Relaxed structures from a DFT study of interstitial H next to interstitial N in HfO2 (P21/c)

They can include metastable forms and reference structures, such as a clean host or a free molecule. Learned potentials proposed many of the starting structures, and made any amorphous part.

A periodic cell (HHf48NO96, charge +3, net moment 1 μB), relaxed in r2SCAN:
146
Lattice="-4.2421 10.3633 -5.2226 4.2421 10.3633 5.2226 11.0983 -5.1817 -5.2226" pbc="T T T"
Hf 7.713 7.622 -8.98
O 6.307 6.417 -7.929
O 6.633 3.88 -7.718
O 6.676 9.111 -7.708
O 8.462 1.761 -6.995
O 3.391 6.889 -7.032
Hf 5.036 2.775 -6.74
O 8.465 7.056 -6.688
Hf -0.009 8.005 -6.741
Hf 5.064 7.994 -6.736
Hf 7.312 0.212 -6.293
Hf 7.214 5.229 -6.31
Hf 2.188 5.397 -6.315
Hf 2.18 10.578 -6.328
Hf 7.158 10.656 -6.317
O 9.059 4.409 -6.068
O 3.899 9.505 -6.052
O 9.042 -0.851 -6.041
O 3.928 4.321 -6.028
O 8.792 9.11 -5.959
O -1.2 9.522 -6.013
N 8.185 7.915 -5.676
O 10.849 -3.835 -5.333
O 5.736 1.344 -5.324
O 10.851 1.325 -5.331
O 0.62 6.518 -5.333
O 5.785 6.526 -5.339
O 10.878 6.506 -5.345
O 0.615 11.703 -5.337
O 5.7 11.746 -5.338
O 10.821 11.669 -5.326
O 6.236 3.852 -5.111
O 1.116 9.034 -5.121
O 6.138 9.116 -5.084
O 8.062 11.216 -4.48
O 8.039 0.849 -4.391
O 2.93 6.061 -4.415
O 2.917 11.224 -4.429
O -2.195 11.252 -4.304
O 7.947 5.831 -4.207
Hf 9.755 -0.211 -4.143
Hf 9.931 4.924 -4.135
Hf 4.623 4.987 -4.12
Hf -0.458 10.148 -4.145
Hf 4.607 10.158 -4.106
Hf 9.794 10.194 -4.053
Hf 9.766 15.319 -4.143
Hf 1.82 12.754 -3.757
Hf 6.861 2.349 -3.687
Hf 12.013 2.329 -3.699
H 7.619 5.092 -3.663
Hf 1.748 7.565 -3.704
Hf 12.002 7.558 -3.69
Hf 6.852 7.662 -3.692
Hf 6.863 12.744 -3.707
Hf 11.999 12.735 -3.696
O 8.604 3.48 -3.453
O 3.523 13.804 -3.451
O 8.63 -1.757 -3.433
O 3.48 3.469 -3.41
O -1.631 8.627 -3.429
O 3.465 8.646 -3.41
O 8.58 8.709 -3.354
O 8.591 13.805 -3.427
O -1.615 13.817 -3.314
O 5.296 1.262 -2.722
O 10.385 1.27 -2.715
O 10.413 6.425 -2.741
O 0.174 6.455 -2.722
O 5.298 6.464 -2.732
O 0.212 11.639 -2.735
O 5.292 11.616 -2.719
O 10.408 11.605 -2.702
O 5.306 16.808 -2.717
O 5.803 -1.256 -2.509
O 0.671 3.937 -2.505
O 10.937 3.91 -2.517
O 5.816 3.956 -2.519
O 0.675 9.127 -2.51
O 5.79 9.101 -2.493
O 10.92 9.106 -2.505
O 0.774 14.319 -2.527
O 5.81 14.286 -2.504
O 12.764 1.6 -1.821
O 2.489 1.734 -1.775
O 7.6 1.751 -1.798
O 2.494 6.907 -1.802
O 7.598 6.938 -1.798
O 12.72 6.914 -1.808
O 2.482 12.116 -1.801
O 7.605 12.056 -1.828
O 2.498 17.312 -1.774
Hf -0.592 13.144 -1.605
Hf -0.897 2.806 -1.541
Hf 4.221 2.809 -1.526
Hf 9.301 2.856 -1.531
Hf -0.893 7.984 -1.537
Hf 4.221 7.972 -1.519
Hf 9.327 7.995 -1.499
Hf 4.234 13.172 -1.519
Hf 1.319 0.219 -1.073
Hf 1.325 5.404 -1.104
Hf 6.426 5.429 -1.075
Hf 11.559 5.398 -1.08
Hf 1.39 10.552 -1.096
Hf 6.422 10.57 -1.067
Hf 1.369 15.808 -1.08
O 3.033 4.297 -0.787
O 13.269 4.293 -0.808
O 8.16 4.362 -0.829
O 3.073 9.501 -0.807
O 8.153 9.496 -0.785
O 3.057 14.692 -0.82
O 4.849 6.513 -0.101
O 9.992 6.521 -0.108
O 4.854 11.697 -0.102
O 0.248 3.844 0.105
O 5.363 3.853 0.095
O 10.472 3.862 0.099
O 0.277 8.994 0.093
O 5.359 9.025 0.126
O 10.478 9.035 0.111
O 0.171 14.234 0.063
O 5.366 14.21 0.109
O 0.244 19.382 0.125
O 2.068 6.022 0.799
O 12.31 6.048 0.805
O 7.172 6.054 0.828
O 2.049 11.196 0.83
O 7.178 11.246 0.811
O 2.051 16.397 0.828
Hf 3.794 4.976 1.071
Hf 8.909 4.987 1.088
Hf 3.792 10.142 1.113
Hf 8.89 10.146 1.091
Hf 3.801 15.331 1.085
Hf 6.006 7.569 1.535
Hf 11.12 7.558 1.519
Hf 5.999 12.739 1.532
O 2.612 8.61 1.809
O 7.719 8.651 1.82
O 2.609 13.814 1.78
O 4.438 6.433 2.509
O 4.428 11.621 2.508
O 4.913 9.114 2.746
Hf 3.351 7.973 3.703

A periodic cell (HHf48NO96, charge +2), relaxed in r2SCAN:
146
Lattice="-4.2421 10.3633 -5.2226 4.2421 10.3633 5.2226 11.0983 -5.1817 -5.2226" pbc="T T T"
Hf 7.75 7.539 -8.925
O 6.147 6.445 -7.938
O 6.67 3.931 -7.715
O 6.674 9.099 -7.722
O 8.513 6.804 -7.039
O 3.349 6.935 -7.009
O 8.509 1.893 -6.818
Hf 5.067 8.02 -6.751
Hf 5.071 2.809 -6.739
Hf -0.019 7.987 -6.748
Hf 7.239 0.099 -6.251
Hf 2.187 5.393 -6.329
Hf 7.171 5.463 -6.319
Hf 2.205 10.597 -6.333
Hf 7.315 10.573 -6.309
O 9.054 -0.797 -6.086
O 3.907 4.324 -6.057
O 3.932 9.539 -6.06
O 8.842 4.045 -6.028
O -1.199 9.496 -6.032
O 9.032 9.482 -6.026
N 8.373 2.742 -5.665
O 10.88 1.334 -5.357
O 10.848 -3.855 -5.328
O 5.738 1.345 -5.334
O 0.621 6.515 -5.341
O 10.825 6.495 -5.331
O 5.705 6.553 -5.332
O 0.626 11.695 -5.341
O 5.751 11.701 -5.337
O 10.852 11.712 -5.324
O 6.155 3.91 -5.094
O 1.128 9.029 -5.137
O 6.234 9.039 -5.113
H 9.082 2.37 -5.019
O 8.064 6.042 -4.469
O 2.928 6.03 -4.426
O -2.171 11.227 -4.427
O 2.934 11.228 -4.409
O 8.065 11.224 -4.411
O 8.005 0.75 -4.332
Hf -0.439 10.173 -4.172
Hf 9.783 -0.245 -4.125
Hf 4.632 4.96 -4.11
Hf 9.802 5.027 -4.066
Hf 9.776 10.144 -4.127
Hf 4.67 10.165 -4.138
Hf 9.754 15.333 -4.142
Hf 1.83 7.563 -3.765
Hf 6.867 2.398 -3.723
Hf 11.999 2.366 -3.697
Hf 6.869 7.562 -3.701
Hf 12.001 7.568 -3.686
Hf 1.772 12.745 -3.7
Hf 6.879 12.735 -3.707
Hf 11.965 12.803 -3.738
O 8.621 -1.774 -3.459
O 3.53 8.617 -3.455
O 3.471 3.456 -3.419
O 8.598 3.513 -3.389
O -1.588 8.643 -3.371
O 8.597 8.629 -3.423
O -1.638 13.805 -3.411
O 3.484 13.827 -3.413
O 8.626 13.786 -3.438
O 5.297 1.268 -2.733
O 10.408 1.258 -2.746
O 5.298 6.433 -2.719
O 10.413 6.433 -2.705
O 0.224 6.455 -2.749
O 0.198 11.622 -2.721
O 5.304 11.624 -2.721
O 10.53 11.607 -2.695
O 5.293 16.799 -2.723
O 5.796 -1.249 -2.514
O 0.679 3.942 -2.508
O 5.792 3.917 -2.494
O 10.924 3.934 -2.509
O 0.789 9.149 -2.543
O 5.807 9.104 -2.498
O 10.89 9.077 -2.484
O 0.675 14.295 -2.48
O 5.805 14.286 -2.511
O 2.496 1.73 -1.804
O 12.721 1.728 -1.808
O 7.605 1.759 -1.806
O 2.481 6.931 -1.801
O 7.611 6.883 -1.821
O 12.712 6.937 -1.771
O 2.504 12.124 -1.784
O 7.622 12.077 -1.805
O 2.485 17.278 -1.773
Hf -0.587 7.973 -1.641
Hf -0.884 2.806 -1.526
Hf 4.231 2.795 -1.526
Hf 9.334 2.813 -1.514
Hf 4.231 7.984 -1.519
Hf 9.298 7.974 -1.516
Hf -0.897 13.161 -1.524
Hf 4.237 13.185 -1.522
Hf 1.327 0.226 -1.1
Hf 1.37 5.365 -1.08
Hf 6.429 5.386 -1.079
Hf 11.556 5.396 -1.071
Hf 1.368 10.628 -1.082
Hf 6.431 10.577 -1.088
Hf 1.318 15.763 -1.071
O 3.067 4.312 -0.804
O 8.162 4.321 -0.802
O 13.287 4.329 -0.819
O 3.056 9.51 -0.82
O 8.163 9.501 -0.805
O 3.044 14.701 -0.796
O 4.857 6.512 -0.106
O 9.98 6.525 -0.105
O 4.86 11.699 -0.112
O 0.247 3.829 0.103
O 5.362 3.842 0.123
O 10.479 3.847 0.106
O 0.183 9.047 0.063
O 5.359 9.024 0.113
O 10.467 9.03 0.108
O 0.246 14.205 0.127
O 5.359 14.21 0.101
O 0.253 19.391 0.11
O 2.063 6.025 0.824
O 12.27 6.016 0.837
O 7.174 6.052 0.813
O 2.05 11.219 0.826
O 7.166 11.228 0.815
O 2.05 16.427 0.913
Hf 3.796 4.959 1.108
Hf 8.896 4.967 1.085
Hf 3.797 10.147 1.088
Hf 8.876 10.156 1.105
Hf 3.788 15.325 1.076
Hf 11.105 7.548 1.535
Hf 6 7.552 1.53
Hf 5.995 12.74 1.519
O 2.608 8.633 1.783
O 7.719 8.636 1.805
O 2.623 13.803 1.789
O 4.426 6.437 2.51
O 4.421 11.63 2.502
O 4.913 9.114 2.721
Hf 3.347 7.987 3.685

A periodic cell (HHf48NO96), relaxed in r2SCAN:
146
Lattice="-4.2421 10.3633 -5.2226 4.2421 10.3633 5.2226 11.0983 -5.1817 -5.2226" pbc="T T T"
Hf 7.742 7.564 -8.916
O 6.168 6.441 -7.937
O 6.664 3.925 -7.72
O 6.666 9.111 -7.727
O 8.48 1.731 -7.012
O 3.351 6.935 -6.994
O 8.481 6.924 -7.016
Hf 5.095 2.797 -6.752
Hf -0.022 7.993 -6.759
Hf 5.086 7.996 -6.734
Hf 7.308 0.213 -6.31
Hf 2.2 5.386 -6.323
Hf 7.31 5.4 -6.315
Hf 2.194 10.585 -6.31
Hf 7.3 10.572 -6.299
O 3.935 4.324 -6.065
O 3.949 9.568 -6.083
O 9.034 -0.862 -6.038
O 9.034 4.325 -6.05
O -1.187 9.508 -6.036
O 9.038 9.506 -6.037
O 10.849 -3.837 -5.32
O 5.733 1.328 -5.334
O 10.852 1.339 -5.335
O 0.627 6.527 -5.346
O 5.733 6.508 -5.335
O 10.845 6.533 -5.336
O 0.621 11.707 -5.332
O 5.727 11.688 -5.318
O 10.85 11.697 -5.328
O 6.232 3.835 -5.115
O 1.125 9.031 -5.125
O 6.238 9.023 -5.127
O 8.041 0.852 -4.398
O 2.878 5.923 -4.405
O 8.045 6.029 -4.415
O -2.176 11.225 -4.395
O 2.903 11.187 -4.358
O 8.046 11.213 -4.398
Hf 9.772 -0.217 -4.133
Hf 4.656 4.948 -4.15
Hf 9.765 4.963 -4.133
Hf -0.444 10.14 -4.136
Hf 4.626 10.108 -4.119
Hf 9.78 10.141 -4.136
Hf 9.765 15.327 -4.119
Hf 1.781 7.527 -3.754
Hf 6.874 2.375 -3.695
Hf 11.978 2.381 -3.688
Hf 12.007 7.544 -3.72
Hf 6.886 7.556 -3.72
O 3.633 8.369 -3.694
Hf 6.862 12.721 -3.694
Hf 11.989 12.74 -3.692
Hf 1.759 12.758 -3.688
O 3.501 13.807 -3.45
O 8.606 -1.741 -3.431
O 3.504 3.415 -3.443
O 8.603 3.442 -3.426
O -1.626 8.633 -3.428
O 8.623 8.612 -3.445
O -1.634 13.832 -3.435
O 8.598 13.801 -3.429
O 5.299 1.251 -2.723
O 10.412 1.258 -2.72
O 0.183 6.432 -2.726
O 5.328 6.404 -2.727
O 10.431 6.435 -2.73
O 0.175 11.609 -2.726
O 5.287 11.611 -2.708
O 10.416 11.613 -2.72
O 5.299 16.806 -2.732
O 5.793 -1.249 -2.507
O 0.69 3.923 -2.5
O 5.797 3.917 -2.502
O 10.905 3.925 -2.49
O 0.694 9.088 -2.51
O 5.862 9.077 -2.53
O 10.924 9.103 -2.505
O 0.659 14.327 -2.519
O 5.792 14.292 -2.507
O 2.52 6.886 -1.875
O 2.497 1.736 -1.791
O 12.719 1.72 -1.789
O 7.592 1.759 -1.773
O 7.622 6.906 -1.804
O 12.745 6.895 -1.815
O 7.603 12.09 -1.789
O 2.483 17.301 -1.806
N 3.32 9.936 -1.69
O 2.372 12.303 -1.723
Hf 4.262 7.926 -1.633
Hf -0.887 2.816 -1.518
Hf 4.227 2.806 -1.521
Hf 9.338 2.8 -1.513
Hf -0.89 7.989 -1.525
Hf 9.344 7.983 -1.535
Hf -0.888 13.186 -1.528
Hf 4.197 13.218 -1.519
H 3.861 10.684 -1.271
Hf 1.336 0.227 -1.057
Hf 1.328 5.41 -1.102
Hf 6.454 5.388 -1.091
Hf 11.556 5.396 -1.087
Hf 1.294 10.589 -1.114
Hf 6.442 10.567 -1.09
Hf 1.321 15.779 -1.097
O 3.055 4.332 -0.827
O 8.181 4.331 -0.82
O 13.276 4.322 -0.789
O 8.167 9.5 -0.825
O 3.082 14.772 -0.841
O 2.848 9.154 -0.526
O 4.887 6.53 -0.132
O 9.986 6.516 -0.119
O 4.83 11.702 -0.102
O 10.479 3.838 0.114
O 0.252 3.858 0.108
O 5.362 3.856 0.11
O 0.217 9.038 0.118
O 10.473 9.025 0.108
O 5.311 9.061 0.106
O 0.261 14.217 0.102
O 5.348 14.201 0.103
O 0.245 19.394 0.126
O 7.178 6.042 0.818
O 12.282 6.041 0.827
O 2.078 6.088 0.787
O 2.098 11.217 0.775
O 7.157 11.211 0.813
O 2.057 16.41 0.818
Hf 3.785 4.982 1.076
Hf 8.912 4.971 1.081
Hf 8.902 10.15 1.082
Hf 3.787 15.342 1.088
Hf 3.808 10.134 1.207
Hf 6.001 7.56 1.505
Hf 11.117 7.563 1.525
Hf 6.006 12.743 1.523
O 7.723 8.639 1.784
O 2.629 13.813 1.783
O 2.581 8.672 1.88
O 4.422 6.465 2.487
O 4.438 11.622 2.53
O 4.926 9.111 2.75
Hf 3.34 7.984 3.73
